Relaxed structures from a DFT study of the step SiH4(g) → SiH3* + H* (at the two atoms of one dimer (bare Ge and bare Ge)) on otherwise H-covered Si(001)-2×1

They can include metastable forms, forms that only their symmetry keeps from distorting, and reference structures, such as a clean host or a free molecule. Many lattices were held, and may come from another functional. Learned potentials proposed many of the starting structures, and made any amorphous part.

A slab (2 Ge, 50 H and 111 Si atoms), relaxed in r2SCAN+rVV10 with the first 64 atoms held:
163
Lattice="15.3748 0 0 0 15.3748 0 0 0 22" pbc="T T F"
H 1.922 0.789 4.75
H 5.766 0.789 4.75
H 9.609 0.789 4.75
H 13.453 0.789 4.75
H 1.922 3.055 4.75
H 5.766 3.055 4.75
H 9.609 3.055 4.75
H 13.453 3.055 4.75
H 1.922 4.633 4.75
H 5.766 4.633 4.75
H 9.609 4.633 4.75
H 13.453 4.633 4.75
H 1.922 6.899 4.75
H 5.766 6.899 4.75
H 9.609 6.899 4.75
H 13.453 6.899 4.75
H 1.922 8.476 4.75
H 5.766 8.476 4.75
H 9.609 8.476 4.75
H 13.453 8.476 4.75
H 1.922 10.742 4.75
H 5.766 10.742 4.75
H 9.609 10.742 4.75
H 13.453 10.742 4.75
H 1.922 12.32 4.75
H 5.766 12.32 4.75
H 9.609 12.32 4.75
H 13.453 12.32 4.75
H 1.922 14.586 4.75
H 5.766 14.586 4.75
H 9.609 14.586 4.75
H 13.453 14.586 4.75
Si 1.922 1.922 5.718
Si 5.766 1.922 5.718
Si 9.609 1.922 5.718
Si 13.453 1.922 5.718
Si 1.922 5.766 5.718
Si 5.766 5.766 5.718
Si 9.609 5.766 5.718
Si 13.453 5.766 5.718
Si 1.922 9.609 5.718
Si 5.766 9.609 5.718
Si 9.609 9.609 5.718
Si 13.453 9.609 5.718
Si 1.922 13.453 5.718
Si 5.766 13.453 5.718
Si 9.609 13.453 5.718
Si 13.453 13.453 5.718
Si 0 1.922 7.077
Si 3.844 1.922 7.077
Si 7.687 1.922 7.077
Si 11.531 1.922 7.077
Si 0 5.766 7.077
Si 3.844 5.766 7.077
Si 7.687 5.766 7.077
Si 11.531 5.766 7.077
Si 0 9.609 7.077
Si 3.844 9.609 7.077
Si 7.687 9.609 7.077
Si 11.531 9.609 7.077
Si 0 13.453 7.077
Si 3.844 13.453 7.077
Si 7.687 13.453 7.077
Si 11.531 13.453 7.077
Si 3.876 0 8.433
Si 7.654 0 8.432
Si 11.565 0 8.432
Si 15.343 0 8.432
Si 3.875 3.843 8.432
Si 7.654 3.843 8.432
Si 11.564 3.843 8.433
Si 15.342 3.843 8.432
Si 3.877 7.687 8.434
Si 7.657 7.688 8.435
Si 11.563 7.687 8.435
Si 15.341 7.687 8.434
Si 3.876 11.532 8.431
Si 7.656 11.531 8.432
Si 11.564 11.531 8.433
Si 15.343 11.532 8.432
Si 1.922 0 9.706
Si 9.609 0 9.703
Si 1.921 3.844 9.706
Si 9.609 3.842 9.705
Si 1.922 7.687 9.706
Si 9.609 7.687 9.712
Si 1.922 11.531 9.705
Si 9.61 11.531 9.706
Si 5.765 0 9.873
Si 13.454 0 9.872
Si 5.764 3.841 9.87
Si 13.454 3.842 9.872
Si 5.768 7.687 9.875
Si 13.452 7.688 9.876
Si 5.764 11.534 9.87
Si 13.454 11.532 9.872
Si 1.922 1.922 11.019
Si 9.609 1.92 11.017
Si 1.921 5.766 11.02
Si 9.608 5.762 11.022
Si 1.922 9.61 11.019
Si 9.611 9.611 11.025
Si 1.922 13.453 11.019
Si 9.61 13.454 11.017
Si 5.766 1.921 11.274
Si 13.454 1.921 11.273
Si 5.763 5.76 11.271
Si 13.455 5.763 11.274
Si 5.764 9.615 11.27
Si 13.456 9.613 11.275
Si 5.766 13.454 11.274
Si 13.454 13.454 11.273
Si 0.11 1.922 12.512
Si 3.734 1.922 12.512
Si 7.798 1.916 12.51
Si 11.422 1.916 12.508
Si 7.792 5.735 12.506
Si 11.423 5.744 12.505
Si 0.11 5.766 12.515
Si 3.735 5.764 12.51
Si 0.111 9.61 12.514
Si 3.735 9.612 12.51
Si 7.792 9.64 12.506
Si 11.427 9.631 12.512
Si 0.11 13.453 12.512
Si 3.734 13.453 12.512
Si 7.798 13.459 12.51
Si 11.422 13.459 12.508
Si 0.719 0 13.729
Si 3.126 0 13.729
Si 8.407 0 13.729
Si 10.814 0 13.728
Si 0.719 3.843 13.731
Si 3.126 3.844 13.73
Si 8.408 3.828 13.733
Si 10.816 3.83 13.729
Si 0.725 7.688 13.729
Si 3.132 7.688 13.725
Si 0.719 11.532 13.73
Si 3.126 11.532 13.729
Si 8.407 11.547 13.733
Si 10.815 11.546 13.732
Ge 8.367 7.688 13.76
Ge 10.864 7.685 13.795
H 0.185 0 15.123
H 3.66 0 15.123
H 7.871 -0.001 15.122
H 11.351 0 15.121
H 0.185 3.842 15.125
H 3.661 3.844 15.123
H 7.871 3.831 15.126
H 11.355 3.831 15.121
H 0.206 7.69 15.127
H 3.665 7.688 15.119
H 0.185 11.531 15.124
H 3.661 11.532 15.123
H 7.87 11.543 15.126
H 11.352 11.552 15.125
H 7.808 7.686 15.196
H 13.144 7.373 16.018
Si 11.68 7.619 16.02
H 11.401 8.905 16.706
H 11.005 6.52 16.754

A slab (2 Ge, 50 H and 111 Si atoms), relaxed in rev-vdW-DF2 with the first 64 atoms held:
163
Lattice="15.3748 0 0 0 15.3748 0 0 0 22" pbc="T T F"
H 1.922 0.789 4.75
H 5.766 0.789 4.75
H 9.609 0.789 4.75
H 13.453 0.789 4.75
H 1.922 3.055 4.75
H 5.766 3.055 4.75
H 9.609 3.055 4.75
H 13.453 3.055 4.75
H 1.922 4.633 4.75
H 5.766 4.633 4.75
H 9.609 4.633 4.75
H 13.453 4.633 4.75
H 1.922 6.899 4.75
H 5.766 6.899 4.75
H 9.609 6.899 4.75
H 13.453 6.899 4.75
H 1.922 8.476 4.75
H 5.766 8.476 4.75
H 9.609 8.476 4.75
H 13.453 8.476 4.75
H 1.922 10.742 4.75
H 5.766 10.742 4.75
H 9.609 10.742 4.75
H 13.453 10.742 4.75
H 1.922 12.32 4.75
H 5.766 12.32 4.75
H 9.609 12.32 4.75
H 13.453 12.32 4.75
H 1.922 14.586 4.75
H 5.766 14.586 4.75
H 9.609 14.586 4.75
H 13.453 14.586 4.75
Si 1.922 1.922 5.718
Si 5.766 1.922 5.718
Si 9.609 1.922 5.718
Si 13.453 1.922 5.718
Si 1.922 5.766 5.718
Si 5.766 5.766 5.718
Si 9.609 5.766 5.718
Si 13.453 5.766 5.718
Si 1.922 9.609 5.718
Si 5.766 9.609 5.718
Si 9.609 9.609 5.718
Si 13.453 9.609 5.718
Si 1.922 13.453 5.718
Si 5.766 13.453 5.718
Si 9.609 13.453 5.718
Si 13.453 13.453 5.718
Si 0 1.922 7.077
Si 3.844 1.922 7.077
Si 7.687 1.922 7.077
Si 11.531 1.922 7.077
Si 0 5.766 7.077
Si 3.844 5.766 7.077
Si 7.687 5.766 7.077
Si 11.531 5.766 7.077
Si 0 9.609 7.077
Si 3.844 9.609 7.077
Si 7.687 9.609 7.077
Si 11.531 9.609 7.077
Si 0 13.453 7.077
Si 3.844 13.453 7.077
Si 7.687 13.453 7.077
Si 11.531 13.453 7.077
Si 3.876 0 8.443
Si 7.654 0 8.443
Si 11.565 0 8.443
Si 15.342 0 8.443
Si 3.875 3.843 8.442
Si 7.654 3.843 8.442
Si 11.563 3.844 8.444
Si 15.342 3.843 8.442
Si 3.878 7.687 8.445
Si 7.657 7.688 8.446
Si 11.562 7.687 8.446
Si 15.341 7.687 8.445
Si 3.875 11.532 8.442
Si 7.655 11.531 8.443
Si 11.564 11.531 8.444
Si 15.342 11.532 8.443
Si 1.922 0 9.726
Si 9.609 0 9.724
Si 1.921 3.844 9.726
Si 9.608 3.843 9.726
Si 1.922 7.687 9.727
Si 9.609 7.688 9.735
Si 1.922 11.531 9.726
Si 9.609 11.53 9.728
Si 5.765 0 9.891
Si 13.454 0 9.89
Si 5.764 3.84 9.888
Si 13.454 3.842 9.89
Si 5.768 7.687 9.895
Si 13.451 7.687 9.895
Si 5.764 11.534 9.887
Si 13.454 11.532 9.89
Si 9.609 1.92 11.049
Si 9.609 13.454 11.049
Si 1.922 1.922 11.051
Si 1.921 5.765 11.051
Si 9.606 5.762 11.055
Si 1.922 9.61 11.05
Si 9.61 9.611 11.06
Si 1.922 13.453 11.051
Si 5.765 1.921 11.3
Si 13.454 1.921 11.299
Si 5.763 5.759 11.297
Si 13.455 5.762 11.3
Si 5.764 9.616 11.297
Si 13.456 9.613 11.301
Si 5.765 13.454 11.3
Si 13.454 13.454 11.299
Si 7.795 1.915 12.55
Si 11.425 1.915 12.548
Si 7.787 5.735 12.549
Si 11.425 5.742 12.545
Si 7.788 9.64 12.55
Si 7.795 13.459 12.549
Si 11.425 13.458 12.548
Si 0.107 1.922 12.552
Si 3.737 1.922 12.552
Si 0.107 5.766 12.554
Si 3.737 5.763 12.55
Si 0.109 9.61 12.553
Si 3.738 9.611 12.55
Si 11.43 9.631 12.552
Si 0.107 13.453 12.552
Si 3.737 13.453 12.552
Si 0.713 0 13.783
Si 3.13 0 13.783
Si 8.402 0 13.782
Si 10.818 0 13.782
Si 0.713 3.843 13.784
Si 3.13 3.843 13.783
Si 8.403 3.827 13.788
Si 10.82 3.829 13.784
Si 0.721 7.688 13.782
Si 3.137 7.688 13.779
Ge 8.356 7.688 13.826
Si 0.714 11.532 13.784
Si 3.131 11.532 13.783
Si 8.403 11.548 13.788
Si 10.82 11.546 13.786
Ge 10.871 7.685 13.851
H 0.168 0 15.186
H 3.676 0.001 15.185
H 7.854 -0.001 15.185
H 11.367 0 15.184
H 0.166 3.843 15.187
H 3.677 3.844 15.186
H 7.855 3.829 15.19
H 11.37 3.83 15.185
H 0.19 7.69 15.189
H 3.682 7.688 15.182
H 0.167 11.531 15.186
H 3.677 11.531 15.186
H 7.854 11.546 15.19
H 11.368 11.551 15.188
H 7.785 7.686 15.272
H 13.186 7.376 16.07
Si 11.71 7.62 16.084
H 11.037 6.51 16.827
H 11.43 8.916 16.775

A slab (2 Ge, 50 H and 111 Si atoms), relaxed in PBEsol with the first 64 atoms held:
163
Lattice="15.3748 0 0 0 15.3748 0 0 0 22" pbc="T T F"
H 1.922 0.789 4.75
H 5.766 0.789 4.75
H 9.609 0.789 4.75
H 13.453 0.789 4.75
H 1.922 3.055 4.75
H 5.766 3.055 4.75
H 9.609 3.055 4.75
H 13.453 3.055 4.75
H 1.922 4.633 4.75
H 5.766 4.633 4.75
H 9.609 4.633 4.75
H 13.453 4.633 4.75
H 1.922 6.899 4.75
H 5.766 6.899 4.75
H 9.609 6.899 4.75
H 13.453 6.899 4.75
H 1.922 8.476 4.75
H 5.766 8.476 4.75
H 9.609 8.476 4.75
H 13.453 8.476 4.75
H 1.922 10.742 4.75
H 5.766 10.742 4.75
H 9.609 10.742 4.75
H 13.453 10.742 4.75
H 1.922 12.32 4.75
H 5.766 12.32 4.75
H 9.609 12.32 4.75
H 13.453 12.32 4.75
H 1.922 14.586 4.75
H 5.766 14.586 4.75
H 9.609 14.586 4.75
H 13.453 14.586 4.75
Si 1.922 1.922 5.718
Si 5.766 1.922 5.718
Si 9.609 1.922 5.718
Si 13.453 1.922 5.718
Si 1.922 5.766 5.718
Si 5.766 5.766 5.718
Si 9.609 5.766 5.718
Si 13.453 5.766 5.718
Si 1.922 9.609 5.718
Si 5.766 9.609 5.718
Si 9.609 9.609 5.718
Si 13.453 9.609 5.718
Si 1.922 13.453 5.718
Si 5.766 13.453 5.718
Si 9.609 13.453 5.718
Si 13.453 13.453 5.718
Si 0 1.922 7.077
Si 3.844 1.922 7.077
Si 7.687 1.922 7.077
Si 11.531 1.922 7.077
Si 0 5.766 7.077
Si 3.844 5.766 7.077
Si 7.687 5.766 7.077
Si 11.531 5.766 7.077
Si 0 9.609 7.077
Si 3.844 9.609 7.077
Si 7.687 9.609 7.077
Si 11.531 9.609 7.077
Si 0 13.453 7.077
Si 3.844 13.453 7.077
Si 7.687 13.453 7.077
Si 11.531 13.453 7.077
Si 3.878 0 8.433
Si 7.652 0 8.432
Si 11.567 0 8.432
Si 15.341 0 8.432
Si 3.877 3.843 8.432
Si 7.652 3.843 8.432
Si 11.565 3.843 8.433
Si 15.34 3.843 8.432
Si 3.88 7.687 8.434
Si 7.654 7.688 8.435
Si 11.564 7.687 8.435
Si 15.339 7.687 8.434
Si 3.878 11.532 8.432
Si 7.653 11.531 8.433
Si 11.566 11.531 8.433
Si 15.34 11.532 8.432
Si 1.922 0 9.705
Si 9.61 0 9.702
Si 1.921 3.844 9.705
Si 9.608 3.842 9.705
Si 1.922 7.687 9.705
Si 9.609 7.687 9.711
Si 1.922 11.531 9.705
Si 9.61 11.53 9.706
Si 5.765 0 9.874
Si 13.454 0 9.874
Si 5.764 3.841 9.872
Si 13.454 3.842 9.873
Si 5.768 7.687 9.877
Si 13.452 7.687 9.877
Si 5.765 11.533 9.872
Si 13.454 11.532 9.874
Si 1.922 1.922 11.021
Si 9.61 1.92 11.019
Si 1.921 5.765 11.021
Si 9.607 5.762 11.024
Si 1.922 9.609 11.02
Si 9.61 9.61 11.028
Si 1.922 13.453 11.021
Si 9.61 13.454 11.019
Si 5.765 1.921 11.274
Si 13.454 1.921 11.273
Si 5.764 5.761 11.272
Si 13.454 5.762 11.274
Si 5.764 9.614 11.272
Si 13.455 9.612 11.274
Si 5.765 13.454 11.273
Si 13.454 13.454 11.273
Si 0.109 1.922 12.511
Si 3.735 1.922 12.511
Si 7.797 1.915 12.508
Si 11.424 1.915 12.508
Si 7.792 5.738 12.509
Si 11.423 5.745 12.505
Si 0.109 5.765 12.512
Si 3.735 5.764 12.51
Si 0.11 9.61 12.511
Si 3.736 9.611 12.51
Si 7.792 9.636 12.509
Si 11.427 9.628 12.512
Si 0.11 13.453 12.511
Si 3.735 13.453 12.511
Si 7.797 13.46 12.508
Si 11.423 13.458 12.508
Si 0.723 0 13.725
Si 3.122 0 13.725
Si 8.411 0 13.725
Si 10.81 -0.001 13.725
Si 0.722 3.843 13.725
Si 3.122 3.843 13.725
Si 8.411 3.827 13.728
Si 10.811 3.83 13.724
Si 0.725 7.688 13.724
Si 3.125 7.687 13.722
Si 0.723 11.532 13.725
Si 3.122 11.532 13.725
Si 8.411 11.547 13.728
Si 10.811 11.545 13.727
Ge 8.371 7.687 13.766
Ge 10.862 7.685 13.796
H 0.189 -0.001 15.134
H 3.656 0 15.133
H 7.875 -0.001 15.133
H 11.346 0 15.132
H 0.189 3.842 15.134
H 3.656 3.844 15.134
H 7.875 3.828 15.135
H 11.347 3.832 15.133
H 0.195 7.687 15.134
H 3.658 7.688 15.131
H 0.189 11.531 15.134
H 3.657 11.532 15.133
H 7.875 11.545 15.136
H 11.345 11.548 15.136
H 7.814 7.686 15.21
H 13.166 7.401 16.017
Si 11.683 7.627 16.022
H 11.387 8.922 16.716
H 11.021 6.508 16.766
